Relaxed structures from a DFT study of Si on Ga's site at the threading edge (a-type) dislocation in GaN (P63mc)

They can include metastable forms and reference structures, such as a clean host or a free molecule. Learned potentials proposed many of the starting structures, and made any amorphous part.

The defect in the dipole's cell (Ga339N340Si, charge -1), relaxed in r2SCAN:
680
Lattice="27.1075 0 -0.0001 1.6682 27.6389 -0.0003 0 0 10.3674" pbc="T T T"
Ga 19.528 0.147 -0.001
Ga 16.173 0.212 -0.001
Ga 22.902 0.26 0.001
Ga 26.299 0.435 0.001
Ga 12.745 0.454 0.002
Ga 2.583 0.601 0.001
Ga 5.967 0.72 0.002
Ga 9.333 0.666 0.002
Ga 17.875 2.901 -0.001
Ga 21.182 2.904 -0.001
Ga 14.542 3.01 0
Ga 24.521 3.01 -0.001
Ga 11.131 3.235 0.001
Ga 7.665 3.458 0.002
Ga 18.029 8.41 0.001
Ga 21.156 8.395 0
Ga 14.932 8.507 0.003
Ga 24.285 8.463 -0.001
Ga 11.904 8.698 0.003
Ga 19.611 11.18 0
Ga 22.676 11.208 0
Ga 16.56 11.258 0.001
Ga 13.557 11.441 0
Ga 24.145 14.087 0
Ga 15.109 14.185 -0.001
Ga 12.144 14.441 -0.001
Ga 9.123 14.61 -0.001
Ga 25.559 17.033 0.002
Ga 10.658 17.341 0.001
Ga 4.503 17.371 0.001
Ga 7.585 17.407 0.001
Ga 26.908 19.957 0
Ga 2.893 20.094 0
Ga 12.259 20.072 0.001
Ga 6.022 20.166 0.001
Ga 9.153 20.16 0.002
Ga 21.618 22.14 0.035
Ga 24.999 22.592 -0.001
Ga 4.38 22.874 0
Ga 7.609 22.917 0.001
Ga 10.829 22.877 0.001
Ga 19.522 24.994 0.001
Ga 22.954 25.102 0.005
Ga 16.004 25.318 0.001
Ga 2.642 25.506 -0.001
Ga 12.61 25.532 0.001
Ga 5.976 25.619 0
Ga 9.284 25.632 0.001
N 21.032 19.496 1.849
N 21.155 8.399 1.95
N 14.926 8.519 1.95
N 24.288 8.469 1.949
N 27.391 8.62 1.946
N 11.898 8.719 1.944
N 3.3 8.836 1.934
N 9.067 9.121 1.9
N 6.117 9.211 1.887
N 19.612 11.185 1.941
N 22.673 11.215 1.941
N 16.563 11.265 1.942
N 25.712 11.357 1.941
N 13.567 11.462 1.942
N 1.603 11.568 1.938
N 4.542 11.842 1.923
N 10.639 11.761 1.929
N 7.605 11.922 1.922
N 18.102 13.995 1.931
N 21.133 13.964 1.931
N 24.143 14.093 1.937
N 15.121 14.204 1.939
N 27.126 14.312 1.939
N 3.001 14.535 1.935
N 12.161 14.464 1.938
N 6.054 14.649 1.934
N 9.133 14.627 1.935
N 19.607 16.684 1.913
N 22.604 16.804 1.883
N 16.654 16.925 1.93
N 25.557 17.056 1.941
N 13.693 17.193 1.939
N 1.448 17.255 1.938
N 4.501 17.382 1.941
N 7.588 17.417 1.942
N 10.664 17.356 1.941
N 18.218 19.592 1.906
N 23.906 19.784 1.878
N 15.3 19.915 1.935
N 26.922 19.964 1.94
N 2.899 20.097 1.944
N 12.253 20.083 1.944
N 6.024 20.168 1.947
N 9.152 20.165 1.947
N 21.766 22.438 1.933
N 19.524 0.143 1.97
N 16.17 0.194 1.971
N 22.922 0.263 1.964
N 12.745 0.422 1.969
N 26.307 0.409 1.962
N 2.586 0.572 1.964
N 9.334 0.644 1.972
N 5.97 0.7 1.971
N 17.87 2.891 1.964
N 21.18 2.892 1.964
N 14.54 2.989 1.968
N 24.529 2.996 1.961
N 0.793 3.138 1.962
N 11.13 3.205 1.971
N 4.206 3.316 1.968
N 7.667 3.449 1.983
N 19.543 5.621 1.959
N 16.289 5.669 1.962
N 22.8 5.654 1.959
N 12.993 5.803 1.967
N 26.088 5.763 1.959
N 2.309 5.924 1.962
N 9.589 6.076 1.978
N 5.73 6.193 1.972
N 18.026 8.415 1.95
N 17.321 22.518 1.953
N 24.998 22.58 1.957
N 14.056 22.745 1.954
N 28.25 22.747 1.952
N 4.381 22.863 1.954
N 7.61 22.908 1.955
N 10.832 22.87 1.955
N 19.5 24.996 1.981
N 23.013 25.175 1.966
N 16.002 25.283 1.967
N 26.402 25.324 1.959
N 2.649 25.482 1.958
N 12.609 25.508 1.964
N 5.977 25.6 1.961
N 9.284 25.614 1.963
Ga 19.666 18.503 2.522
Ga 22.505 18.649 2.503
Ga 23.356 21.582 2.517
Ga 16.193 2.049 2.593
Ga 19.522 1.992 2.592
Ga 22.878 2.091 2.592
Ga 26.245 2.236 2.594
Ga 12.797 2.263 2.597
Ga 2.533 2.407 2.596
Ga 9.363 2.497 2.601
Ga 5.954 2.557 2.599
Ga 17.905 4.733 2.593
Ga 21.176 4.733 2.593
Ga 14.614 4.832 2.594
Ga 24.469 4.828 2.592
Ga 0.685 4.967 2.592
Ga 11.24 5.04 2.601
Ga 4.084 5.151 2.596
Ga 7.702 5.306 2.639
Ga 16.439 7.509 2.596
Ga 19.583 7.462 2.594
Ga 22.741 7.493 2.594
Ga 13.332 7.631 2.598
Ga 25.892 7.596 2.594
Ga 1.886 7.74 2.594
Ga 10.302 7.845 2.6
Ga 4.884 7.941 2.592
Ga 21.15 10.234 2.593
Ga 18.064 10.251 2.594
Ga 24.233 10.306 2.593
Ga 15.006 10.358 2.595
Ga 27.28 10.458 2.592
Ga 12.002 10.562 2.593
Ga 3.169 10.668 2.589
Ga 9.083 10.922 2.593
Ga 6.088 10.989 2.589
Ga 19.61 13.013 2.588
Ga 22.669 13.044 2.587
Ga 16.56 13.096 2.59
Ga 25.694 13.194 2.59
Ga 13.566 13.304 2.591
Ga 1.577 13.407 2.589
Ga 4.553 13.648 2.592
Ga 10.606 13.579 2.593
Ga 7.588 13.72 2.593
Ga 18.082 15.813 2.58
Ga 21.139 15.786 2.569
Ga 24.133 15.929 2.571
Ga 15.102 16.04 2.588
Ga 27.113 16.154 2.586
Ga 12.137 16.295 2.592
Ga 3.004 16.359 2.591
Ga 9.113 16.445 2.594
Ga 6.051 16.466 2.593
Ga 16.678 18.744 2.59
Ga 25.448 18.908 2.569
Ga 13.731 19.032 2.589
Ga 1.386 19.088 2.588
Ga 4.476 19.21 2.591
Ga 7.586 19.244 2.593
Ga 10.683 19.186 2.593
Ga 15.593 21.732 2.586
Ga 26.659 21.786 2.573
Ga 2.786 21.926 2.586
Ga 12.407 21.91 2.589
Ga 6.003 22 2.59
Ga 9.209 21.996 2.59
Ga 21.349 24.138 2.562
Ga 17.678 24.327 2.591
Ga 24.742 24.393 2.572
Ga 14.25 24.57 2.589
Ga 28.113 24.57 2.584
Ga 4.335 24.696 2.589
Ga 7.63 24.744 2.591
Ga 10.92 24.703 2.59
Ga 19.518 26.877 2.587
Ga 22.924 26.987 2.583
Ga 16.08 27.121 2.592
Ga 26.313 27.146 2.59
Ga 2.593 27.311 2.591
Ga 12.665 27.347 2.593
Ga 5.966 27.441 2.592
Ga 9.306 27.459 2.594
Ga 7.565 8.422 2.72
Ga 18.608 21.274 2.667
N 22.576 18.572 4.446
N 24.467 4.848 4.549
N 16.445 7.506 4.542
N 19.585 7.463 4.543
N 22.74 7.495 4.541
N 13.346 7.622 4.539
N 25.883 7.593 4.538
N 1.862 7.729 4.532
N 10.328 7.821 4.53
N 4.842 7.914 4.519
N 7.553 8.135 4.518
N 18.061 10.239 4.537
N 21.151 10.224 4.536
N 14.997 10.34 4.536
N 24.238 10.293 4.535
N 27.284 10.441 4.533
N 11.99 10.541 4.534
N 3.174 10.65 4.527
N 9.064 10.875 4.513
N 6.098 10.951 4.504
N 19.606 12.996 4.528
N 22.678 13.024 4.527
N 16.544 13.075 4.53
N 25.708 13.172 4.531
N 13.546 13.28 4.533
N 1.592 13.385 4.53
N 4.566 13.625 4.523
N 10.586 13.551 4.527
N 7.584 13.697 4.521
N 18.062 15.788 4.514
N 21.145 15.758 4.518
N 24.154 15.897 4.52
N 15.087 16.018 4.528
N 27.127 16.129 4.528
N 3.016 16.34 4.53
N 12.121 16.271 4.532
N 9.105 16.428 4.531
N 6.054 16.45 4.53
N 19.596 18.45 4.464
N 16.685 18.733 4.522
N 25.461 18.879 4.525
N 13.73 19.012 4.535
N 1.39 19.071 4.536
N 4.478 19.2 4.537
N 7.586 19.236 4.538
N 10.681 19.173 4.538
N 18.766 21.361 4.523
N 23.414 21.55 4.524
N 15.613 21.735 4.543
N 26.663 21.782 4.538
N 2.786 21.929 4.545
N 12.411 21.91 4.546
N 6.005 22.003 4.546
N 9.211 21.997 4.546
N 28.115 24.593 4.549
N 19.524 2.022 4.559
N 16.188 2.078 4.56
N 22.878 2.122 4.555
N 12.791 2.297 4.562
N 26.245 2.268 4.554
N 2.534 2.439 4.559
N 9.359 2.523 4.57
N 5.956 2.58 4.569
N 17.907 4.75 4.553
N 21.178 4.752 4.551
N 14.616 4.852 4.556
N 0.677 4.989 4.551
N 11.24 5.068 4.564
N 4.078 5.176 4.56
N 7.688 5.319 4.595
N 21.307 24.231 4.551
N 17.668 24.361 4.56
N 24.744 24.425 4.55
N 14.249 24.59 4.555
N 4.338 24.714 4.551
N 10.921 24.719 4.554
N 7.632 24.759 4.552
N 19.509 26.916 4.566
N 22.918 27.03 4.557
N 16.072 27.16 4.559
N 26.315 27.182 4.554
N 2.596 27.342 4.554
N 12.661 27.376 4.56
N 5.969 27.466 4.558
N 9.306 27.481 4.56
Ga 18.27 19.63 5.144
Ga 17.377 22.514 5.149
Ga 16.171 0.219 5.184
Ga 19.526 0.163 5.185
Ga 22.915 0.283 5.188
Ga 26.3 0.435 5.185
Ga 12.746 0.452 5.185
Ga 2.583 0.6 5.185
Ga 5.968 0.719 5.185
Ga 9.335 0.664 5.186
Ga 17.873 2.906 5.184
Ga 21.183 2.91 5.184
Ga 14.541 3.012 5.184
Ga 24.525 3.017 5.184
Ga 0.788 3.165 5.183
Ga 11.131 3.234 5.185
Ga 4.203 3.348 5.182
Ga 7.666 3.458 5.185
Ga 19.546 5.628 5.183
Ga 16.295 5.675 5.182
Ga 22.799 5.663 5.181
Ga 13 5.811 5.179
Ga 26.081 5.772 5.179
Ga 2.3 5.934 5.173
Ga 9.587 6.094 5.175
Ga 5.737 6.229 5.169
Ga 18.029 8.409 5.185
Ga 21.156 8.395 5.184
Ga 14.93 8.506 5.187
Ga 24.286 8.463 5.183
Ga 27.383 8.607 5.183
Ga 11.903 8.698 5.187
Ga 3.286 8.815 5.18
Ga 9.028 9.064 5.169
Ga 6.135 9.159 5.16
Ga 19.611 11.176 5.184
Ga 22.677 11.205 5.183
Ga 16.557 11.252 5.186
Ga 25.718 11.342 5.183
Ga 13.556 11.442 5.184
Ga 1.608 11.549 5.18
Ga 10.617 11.732 5.18
Ga 4.556 11.817 5.178
Ga 7.599 11.898 5.178
Ga 18.095 13.984 5.184
Ga 21.137 13.952 5.177
Ga 24.151 14.078 5.178
Ga 15.108 14.187 5.182
Ga 27.137 14.293 5.18
Ga 12.143 14.442 5.183
Ga 3.013 14.516 5.182
Ga 6.056 14.635 5.182
Ga 9.122 14.61 5.183
Ga 19.602 16.674 5.175
Ga 22.615 16.79 5.175
Ga 16.652 16.916 5.178
Ga 25.563 17.041 5.171
Ga 1.453 17.24 5.184
Ga 13.685 17.174 5.182
Ga 10.658 17.341 5.185
Ga 4.503 17.372 5.185
Ga 7.585 17.408 5.185
Ga 23.871 19.754 5.173
Ga 15.322 19.903 5.18
Ga 26.903 19.957 5.178
Ga 2.891 20.094 5.184
Ga 12.263 20.072 5.185
Ga 6.021 20.166 5.185
Ga 9.154 20.16 5.186
Ga 24.978 22.59 5.171
Ga 14.076 22.748 5.174
Ga 28.23 22.758 5.18
Ga 4.374 22.873 5.183
Ga 7.61 22.916 5.184
Ga 10.839 22.876 5.183
Ga 19.505 25.028 5.194
Ga 22.999 25.197 5.198
Ga 16.012 25.312 5.185
Ga 26.386 25.344 5.183
Ga 2.641 25.504 5.183
Ga 12.615 25.527 5.184
Ga 5.976 25.618 5.184
Ga 9.286 25.63 5.185
Ga 21.054 19.237 5.271
Ga 21.871 22.52 5.262
N 26.303 0.404 7.146
N 2.585 0.571 7.148
N 17.871 2.889 7.149
N 21.18 2.89 7.148
N 24.526 2.993 7.146
N 0.792 3.137 7.146
N 19.543 5.622 7.143
N 16.29 5.67 7.146
N 22.799 5.654 7.142
N 26.087 5.762 7.143
N 2.308 5.924 7.146
N 18.027 8.418 7.135
N 21.155 8.402 7.134
N 14.927 8.52 7.134
N 24.287 8.472 7.133
N 27.389 8.622 7.13
N 11.899 8.72 7.128
N 3.299 8.835 7.117
N 9.067 9.122 7.084
N 6.117 9.211 7.071
N 19.616 11.195 7.125
N 22.673 11.224 7.125
N 16.566 11.269 7.127
N 25.708 11.365 7.126
N 13.568 11.463 7.126
N 1.602 11.567 7.122
N 4.541 11.843 7.107
N 10.64 11.762 7.113
N 7.605 11.922 7.105
N 18.109 14.005 7.117
N 21.144 13.992 7.111
N 24.132 14.117 7.117
N 15.126 14.207 7.121
N 27.125 14.309 7.121
N 2.999 14.535 7.119
N 12.163 14.465 7.122
N 6.053 14.649 7.118
N 9.134 14.627 7.119
N 19.615 16.709 7.094
N 16.665 16.928 7.111
N 22.621 16.931 7.146
N 25.565 17.043 7.11
N 13.698 17.194 7.123
N 1.447 17.255 7.123
N 4.501 17.382 7.124
N 7.588 17.417 7.125
N 10.667 17.356 7.125
N 21.157 19.342 7.091
N 18.27 19.596 7.066
N 23.819 19.661 7.14
N 15.317 19.917 7.122
N 26.894 19.957 7.119
N 2.89 20.096 7.128
N 12.259 20.082 7.128
N 6.021 20.168 7.13
N 9.153 20.164 7.131
N 21.773 22.396 7.091
N 17.28 22.535 7.102
N 24.985 22.548 7.117
N 14.043 22.749 7.129
N 28.242 22.741 7.132
N 4.379 22.862 7.136
N 7.608 22.908 7.138
N 10.828 22.87 7.137
N 26.395 25.311 7.142
N 2.646 25.479 7.142
N 12.606 25.509 7.147
N 5.976 25.6 7.145
N 9.283 25.614 7.147
N 19.524 0.135 7.154
N 16.17 0.191 7.155
N 22.916 0.252 7.151
N 12.743 0.424 7.152
N 9.333 0.645 7.155
N 5.969 0.7 7.154
N 14.541 2.989 7.152
N 11.13 3.205 7.155
N 4.205 3.316 7.152
N 7.667 3.449 7.167
N 12.993 5.803 7.151
N 9.589 6.076 7.162
N 5.73 6.192 7.156
N 19.492 24.984 7.166
N 23 25.15 7.158
N 15.996 25.287 7.15
Si 22.538 18.63 7.744
Ga 16.194 2.047 7.778
Ga 19.523 1.988 7.778
Ga 22.875 2.084 7.779
Ga 26.243 2.233 7.778
Ga 12.796 2.264 7.78
Ga 2.532 2.406 7.78
Ga 9.363 2.498 7.785
Ga 5.954 2.557 7.783
Ga 17.905 4.732 7.778
Ga 21.176 4.732 7.777
Ga 14.614 4.832 7.778
Ga 24.468 4.826 7.777
Ga 0.684 4.966 7.776
Ga 11.24 5.04 7.785
Ga 4.083 5.151 7.78
Ga 7.702 5.306 7.823
Ga 16.441 7.51 7.78
Ga 19.584 7.463 7.778
Ga 22.741 7.494 7.778
Ga 13.333 7.632 7.782
Ga 25.891 7.596 7.778
Ga 1.885 7.741 7.777
Ga 10.302 7.845 7.784
Ga 4.883 7.941 7.776
Ga 21.151 10.238 7.778
Ga 18.068 10.256 7.778
Ga 24.231 10.309 7.778
Ga 15.008 10.36 7.779
Ga 27.277 10.462 7.776
Ga 12.004 10.563 7.777
Ga 3.168 10.668 7.773
Ga 9.083 10.922 7.777
Ga 6.088 10.989 7.773
Ga 19.618 13.025 7.774
Ga 16.565 13.101 7.777
Ga 22.669 13.052 7.776
Ga 25.687 13.203 7.774
Ga 13.57 13.306 7.775
Ga 1.576 13.405 7.773
Ga 4.553 13.648 7.776
Ga 10.608 13.579 7.777
Ga 7.588 13.72 7.776
Ga 18.092 15.821 7.777
Ga 21.135 15.806 7.77
Ga 24.15 15.938 7.782
Ga 15.11 16.043 7.773
Ga 27.119 16.147 7.773
Ga 12.14 16.296 7.776
Ga 3.005 16.36 7.776
Ga 9.114 16.446 7.778
Ga 6.051 16.467 7.777
Ga 19.652 18.506 7.798
Ga 16.7 18.746 7.768
Ga 25.466 18.869 7.779
Ga 13.739 19.032 7.775
Ga 1.377 19.088 7.773
Ga 4.471 19.21 7.775
Ga 7.585 19.244 7.776
Ga 10.686 19.185 7.776
Ga 23.38 21.569 7.774
Ga 15.563 21.743 7.773
Ga 26.659 21.781 7.771
Ga 2.784 21.926 7.771
Ga 12.399 21.911 7.772
Ga 6.002 21.999 7.773
Ga 9.206 21.996 7.773
Ga 21.32 24.108 7.802
Ga 17.66 24.328 7.78
Ga 24.742 24.374 7.768
Ga 14.243 24.572 7.773
Ga 28.112 24.565 7.771
Ga 4.334 24.695 7.773
Ga 7.629 24.744 7.774
Ga 10.918 24.704 7.774
Ga 19.517 26.872 7.778
Ga 22.917 26.97 7.786
Ga 16.078 27.124 7.776
Ga 26.31 27.138 7.776
Ga 2.591 27.309 7.776
Ga 12.664 27.349 7.777
Ga 5.965 27.441 7.776
Ga 9.306 27.459 7.777
Ga 7.565 8.423 7.904
Ga 18.463 21.279 7.882
N 22.557 18.59 9.491
N 19.525 2.012 9.743
N 16.189 2.075 9.744
N 22.873 2.108 9.74
N 12.791 2.299 9.745
N 26.244 2.268 9.737
N 2.533 2.44 9.742
N 17.908 4.747 9.737
N 21.178 4.748 9.735
N 24.465 4.844 9.733
N 14.617 4.851 9.74
N 0.677 4.989 9.734
N 11.24 5.068 9.748
N 4.077 5.177 9.743
N 16.446 7.506 9.726
N 19.586 7.462 9.726
N 22.739 7.494 9.725
N 13.347 7.622 9.723
N 25.881 7.592 9.721
N 1.862 7.729 9.715
N 10.328 7.822 9.714
N 4.842 7.914 9.703
N 7.554 8.135 9.702
N 18.062 10.241 9.72
N 21.151 10.225 9.719
N 15 10.343 9.72
N 24.236 10.294 9.718
N 27.282 10.441 9.717
N 11.99 10.54 9.717
N 3.173 10.649 9.711
N 9.064 10.875 9.697
N 6.098 10.951 9.688
N 19.609 13 9.71
N 22.675 13.029 9.712
N 16.553 13.084 9.714
N 25.702 13.175 9.713
N 13.548 13.278 9.716
N 1.591 13.383 9.714
N 4.566 13.625 9.706
N 10.587 13.551 9.71
N 7.584 13.697 9.704
N 18.09 15.815 9.706
N 21.134 15.762 9.688
N 24.148 15.902 9.706
N 15.088 16.013 9.712
N 27.126 16.124 9.714
N 3.016 16.338 9.714
N 12.122 16.27 9.716
N 6.055 16.45 9.714
N 9.105 16.427 9.715
N 19.654 18.522 9.687
N 16.673 18.721 9.696
N 25.484 18.855 9.71
N 13.723 19.01 9.717
N 1.396 19.07 9.717
N 4.48 19.199 9.72
N 7.586 19.235 9.721
N 10.678 19.171 9.721
N 18.575 21.347 9.697
N 23.552 21.567 9.692
N 15.555 21.743 9.73
N 26.703 21.784 9.726
N 2.8 21.93 9.727
N 12.391 21.911 9.729
N 6.007 22.003 9.729
N 9.205 21.997 9.729
N 17.647 24.362 9.747
N 24.754 24.425 9.733
N 14.239 24.594 9.74
N 28.119 24.596 9.733
N 4.339 24.715 9.735
N 10.917 24.72 9.737
N 7.632 24.76 9.736
N 22.907 26.986 9.749
N 16.068 27.164 9.743
N 26.316 27.182 9.737
N 2.596 27.344 9.738
N 12.658 27.379 9.744
N 5.969 27.467 9.742
N 9.305 27.482 9.743
N 9.358 2.525 9.754
N 5.955 2.581 9.753
N 7.687 5.32 9.779
N 21.277 24.13 9.756
N 19.508 26.903 9.752
Ga 6.135 9.159 10.344
Ga 22.584 16.839 10.322
Ga 21.03 19.775 10.33
Ga 23.878 19.77 10.306
Ga 0.787 3.165 10.366
Ga 4.203 3.349 10.366
Ga 19.547 5.627 10.366
Ga 16.296 5.675 10.365
Ga 22.798 5.661 10.365
Ga 13.001 5.811 10.363
Ga 26.079 5.771 10.362
Ga 2.3 5.935 10.356
Ga 9.587 6.095 10.359
Ga 5.737 6.229 10.352
Ga 27.382 8.607 10.366
Ga 3.286 8.814 10.363
Ga 9.028 9.064 10.353
Ga 25.716 11.344 10.366
Ga 1.608 11.547 10.365
Ga 10.617 11.732 10.364
Ga 4.555 11.816 10.361
Ga 7.599 11.898 10.361
Ga 18.106 14.005 10.365
Ga 21.135 13.966 10.365
Ga 27.135 14.291 10.365
Ga 3.012 14.515 10.366
Ga 6.056 14.634 10.366
Ga 19.637 16.752 10.363
Ga 16.655 16.912 10.362
Ga 1.451 17.239 10.366
Ga 13.687 17.173 10.365
Ga 18.253 19.61 10.356
Ga 15.317 19.902 10.359
Ga 17.3 22.529 10.362
Ga 14.045 22.754 10.366
Ga 28.248 22.76 10.366
Ga 26.383 25.345 10.365
